Crystal record: Zr3NbSi2C2 (P3m1)

Zr3NbSi2C2 was derived from Zr3NbAl2C2 (P3m1; itself a constructed crystal) by replacing Al by Si.

Method
r2SCAN: meta-GGA DFT (our DFT code), gave the structure
PBEsol: plane-wave DFT (our DFT code), relaxed for itself
PET-OMat-S: machine-learned potential, relaxed for itself

Computing times, on virtual CPUs of a shared Intel Xeon server
Method | k-points | One run
r2SCAN (our DFT code) | 13×13×3 | 1.8 min on 1 CPU
PBEsol (our DFT code) | 13×13×3 | 82 s on 1 CPU
revTPSS (VASP) | 13×13×3 | not given
HSE06 (our DFT code) | 11×11×3 | 1.8 min on 6 CPUs
HSEsol (our DFT code) | 11×11×3 | 1.9 min on 6 CPUs
PET-OMat-S | n/a | under 1 s on 1 CPU
PBEsol+DMFT (w2dynamics) | 12×12×2 | not given
One run is the wall time to compute the 8-atom cell from scratch, at fixed geometry with those k-points, plus any analysis of its bands, orbitals and charges, which differs between methods. DMFT's k-points and times are for primitive cells, which can have fewer atoms, and one run covers its bands and all the iterations of its loop.

The formation energy's elemental references include diamond-cubic C. The resistivity is only the part that phonons cause in a perfect, ordered crystal, by the Boltzmann equation with harmonic phonons and no thermal expansion. In tests, half of 74 compounds measured 1.1 to 2 times r2SCAN's value, or 1.2 to 2.1 times PBEsol's, in part from their defects. A quarter measured more, carbides often several times as much, and a few about a third less than was computed. The mean over directions is the inverse of the mean conductivity, and is near a polycrystal's value.

Structure
The crystal is trigonal, P3m1 (No. 156), with a = 3.290 Å, c = 13.293 Å. Its sites are C 1c (2/3, 1/3, 0.4215), 1c (2/3, 1/3, 0.9099); Si 1a (0, 0, 0.6762), 1b (1/3, 2/3, 0.1660); Zr 1a (0, 0, 0.0082), 1a (0, 0, 0.3241), 1b (1/3, 2/3, 0.5199); Nb 1b (1/3, 2/3, 0.8207).

Properties
Property | r2SCAN | PBEsol | PET-OMat-S
Formation energy (eV/atom) | −0.799 | −0.795 | −0.746
Volume per atom (Å³) | 15.57 | 15.19 | 15.67
Resistivity from phonons at 300 K (mean over directions), in μΩ cm | n/a | 45.6 | n/a
Bulk modulus (GPa) | n/a | 176 | 155

It has no band gap in r2SCAN, and the states at the Fermi level are mainly Zr d and Nb d. It has none in HSE06 or HSEsol either. Dynamical mean-field theory (PBEsol+DMFT in w2dynamics; U = 3 eV and J = 0.48 eV on Nb d) describes the paramagnet at 600 K. Such results depend on U and J. The paramagnet is a Fermi liquid. It has a mass enhancement of 1.0 and no large unscreened d moment.

Stability
At 0 K, PBEsol finds no imaginary vibration in a supercell of 400 atoms.